Relaxed structures: P-31m Ta2N(10-10) on P63/mmc Ru(10-10)

3 cells of Ta2N(10-10) on 7 of Ru(10-10), with [0001] along [1-21-3]; the film is strained by +2.5% and +0.8% in the plane and −1.6% along its normal. The learned potential PET-MAD placed the film on the substrate, for up to three pairs of terminations. DFT then relaxed up to 6 Å on each side of the interface, with the rest of the substrate held and the rest of the film rigid, and the same atoms of each slab alone.

The interface (27 N, 70 Ru and 54 Ta atoms), relaxed in r2SCAN+rVV10:
151
Lattice="2.6992 4.2669 0 -13.4958 8.5338 0 0 0 38.4" pbc="T T F"
Ru -2.698 3.196 7.376
Ru 0.001 3.196 7.376
Ru -10.796 7.463 7.376
Ru -8.096 7.463 7.376
Ru -5.397 7.463 7.376
Ru -2.698 7.463 7.376
Ru -10.796 11.73 7.376
Ru -1.348 1.063 8.037
Ru -6.746 5.33 8.037
Ru -4.047 5.33 8.037
Ru -1.348 5.33 8.037
Ru -12.144 9.597 8.037
Ru -9.445 9.597 8.037
Ru -6.746 9.597 8.037
Ru -4.05 3.199 9.561
Ru -1.35 3.199 9.561
Ru 1.349 3.199 9.561
Ru -9.448 7.466 9.561
Ru -6.749 7.466 9.561
Ru -4.05 7.466 9.561
Ru -9.448 11.732 9.561
Ru 0 1.065 10.331
Ru -8.098 5.332 10.331
Ru -5.399 5.332 10.331
Ru -2.699 5.332 10.331
Ru 0 5.332 10.331
Ru -10.797 9.598 10.331
Ru -8.098 9.598 10.331
Ru -2.7 3.2 11.915
Ru -0.001 3.2 11.915
Ru -10.797 7.466 11.915
Ru -8.098 7.466 11.915
Ru -5.399 7.466 11.915
Ru -2.7 7.466 11.915
Ru -10.797 11.733 11.915
Ru -1.35 1.054 12.667
Ru -6.749 5.345 12.667
Ru -4.055 5.332 12.677
Ru -1.344 5.334 12.677
Ru -12.149 9.579 12.69
Ru -9.447 9.6 12.685
Ru -6.746 9.621 12.69
Ru -1.366 3.167 14.241
Ru 1.329 3.151 14.226
Ru -6.729 7.514 14.226
Ru -4.033 7.499 14.241
Ru -4.049 3.199 14.265
Ru -9.445 7.477 14.278
Ru -9.45 11.722 14.279
Ru -0.02 1.02 14.997
Ru -2.699 5.333 14.951
Ru 0.025 5.275 15.008
Ru -8.079 5.378 14.997
Ru -5.424 5.39 15.008
Ru -10.775 9.576 15.044
Ru -8.119 9.623 15.044
Ru -2.766 3.106 16.544
Ru -0.044 3.08 16.511
Ru -8.074 7.489 16.503
Ru -5.354 7.586 16.511
Ru -2.632 7.559 16.544
Ru -10.821 11.71 16.504
Ru -10.796 7.466 16.752
Ru -1.414 5.11 17.14
Ru -3.985 5.555 17.139
Ru -12.124 9.563 17.311
Ru -6.771 9.634 17.314
Ru -9.447 9.6 17.445
Ru 1.249 5.147 17.526
Ru -6.646 5.519 17.527
Ta -8.731 7.431 18.979
Ta -10.156 11.768 18.979
Ta 0.251 2.347 19.066
N -10.793 7.466 19.093
Ta -5.643 8.317 19.066
N -1.764 1.927 19.275
N -6.327 4.471 19.275
Ta -4.259 4.554 19.278
Ta -1.133 6.112 19.279
Ta -10.832 9.134 20.389
Ta -8.055 10.065 20.387
N -7.242 8.066 20.49
N -11.646 11.132 20.49
Ta 1.075 4.609 20.606
N -2.696 5.332 20.579
Ta -6.466 6.055 20.606
Ta -1.809 3.442 20.709
Ta -3.583 7.222 20.709
N -10.793 7.466 21.986
Ta -8.658 7.564 22.037
Ta -10.228 11.634 22.037
N -1.761 1.822 22.144
Ta 0.462 1.957 22.084
N -6.33 4.576 22.144
Ta -5.854 8.707 22.084
Ta -4.141 4.747 22.163
Ta -1.251 5.918 22.163
Ta -10.851 9.02 23.546
Ta -8.035 10.178 23.544
N -4.045 3.199 23.649
Ta -1.859 3.333 23.644
Ta 1.004 4.49 23.604
N -8.564 6.029 23.578
Ta -6.394 6.173 23.605
Ta -3.531 7.332 23.643
N -13.021 8.902 23.578
Ta 0.383 1.926 25.106
N -0.446 3.912 25.105
Ta -4.115 4.77 25.106
Ta -1.274 5.894 25.11
N -4.945 6.757 25.105
Ta -8.614 7.615 25.106
Ta -5.773 8.739 25.11
N -9.443 9.602 25.105
Ta -10.272 11.583 25.11
N -4.043 3.2 26.593
Ta -1.862 3.313 26.595
Ta 0.972 4.507 26.593
N -8.541 6.044 26.593
Ta -6.36 6.158 26.595
Ta -3.527 7.351 26.593
N -13.04 8.889 26.593
Ta -10.859 9.002 26.595
Ta -8.025 10.196 26.593
N -1.797 1.777 28.109
Ta 0.398 1.888 28.118
N -6.295 4.622 28.109
Ta -4.101 4.733 28.118
Ta -1.29 5.93 28.113
N -10.794 7.467 28.109
Ta -8.599 7.577 28.118
Ta -5.788 8.774 28.113
Ta -10.287 11.619 28.113
Ta -1.871 3.371 29.608
Ta 0.967 4.454 29.606
Ta -6.37 6.215 29.608
Ta -3.531 7.299 29.606
Ta -10.869 9.06 29.608
Ta -8.03 10.143 29.606
N -2.698 5.339 29.7
N -7.197 8.184 29.7
N -11.695 11.028 29.7
Ta 0.21 1.744 30.95
Ta -4.288 4.589 30.95
Ta -1.103 6.089 30.94
Ta -8.787 7.433 30.95
Ta -5.602 8.933 30.94
Ta -10.101 11.778 30.94
N -1.797 1.774 31.08
N -6.295 4.619 31.08
N -10.794 7.464 31.08

The strained slab of P-31m Ta2N(10-10) alone (27 N and 54 Ta atoms), relaxed in r2SCAN+rVV10:
81
Lattice="2.6992 4.2669 0 -13.4958 8.5338 0 0 0 25.6" pbc="T T F"
N -1.793 1.777 6.86
N -6.291 4.622 6.86
N -10.79 7.467 6.86
Ta 0.207 1.787 6.954
Ta -4.292 4.632 6.954
Ta -1.093 6.036 6.954
Ta -8.79 7.476 6.954
Ta -5.591 8.881 6.954
Ta -10.09 11.726 6.954
N -2.692 5.333 8.184
N -7.191 8.178 8.184
N -11.689 11.022 8.184
Ta -1.851 3.365 8.264
Ta 0.965 4.456 8.263
Ta -6.35 6.21 8.264
Ta -3.534 7.301 8.263
Ta -10.848 9.054 8.264
Ta -8.032 10.145 8.263
N -1.793 1.778 9.796
Ta 0.395 1.889 9.765
N -6.291 4.622 9.796
Ta -4.104 4.734 9.765
Ta -1.282 5.932 9.765
N -10.79 7.467 9.796
Ta -8.602 7.579 9.765
Ta -5.78 8.777 9.765
Ta -10.279 11.621 9.765
N -4.042 3.199 11.308
Ta -1.863 3.322 11.291
Ta 0.978 4.499 11.289
N -8.541 6.044 11.308
Ta -6.362 6.167 11.291
Ta -3.521 7.344 11.289
N -13.039 8.888 11.308
Ta -10.86 9.011 11.291
Ta -8.02 10.188 11.289
Ta 0.386 1.927 12.799
N -0.444 3.913 12.797
Ta -4.112 4.771 12.799
Ta -1.272 5.895 12.803
N -4.942 6.758 12.797
Ta -8.611 7.616 12.799
Ta -5.77 8.739 12.803
N -9.441 9.602 12.797
Ta -10.269 11.584 12.803
N -4.04 3.201 14.286
Ta -1.859 3.314 14.288
Ta 0.974 4.507 14.286
N -8.539 6.045 14.286
Ta -6.358 6.159 14.288
Ta -3.524 7.352 14.286
N -13.037 8.89 14.286
Ta -10.856 9.003 14.288
Ta -8.023 10.197 14.286
N -1.794 1.778 15.802
Ta 0.401 1.889 15.811
N -6.293 4.623 15.802
Ta -4.098 4.734 15.811
Ta -1.287 5.931 15.806
N -10.791 7.467 15.802
Ta -8.597 7.578 15.811
Ta -5.786 8.775 15.806
Ta -10.284 11.62 15.806
Ta -1.869 3.372 17.301
Ta 0.97 4.455 17.299
Ta -6.367 6.216 17.301
Ta -3.529 7.3 17.299
Ta -10.866 9.061 17.301
Ta -8.027 10.144 17.299
N -2.695 5.34 17.393
N -7.194 8.184 17.393
N -11.692 11.029 17.393
Ta 0.213 1.745 18.643
Ta -4.286 4.589 18.643
Ta -1.101 6.09 18.633
Ta -8.784 7.434 18.643
Ta -5.599 8.934 18.633
Ta -10.098 11.779 18.633
N -1.794 1.775 18.773
N -6.293 4.62 18.773
N -10.791 7.464 18.773
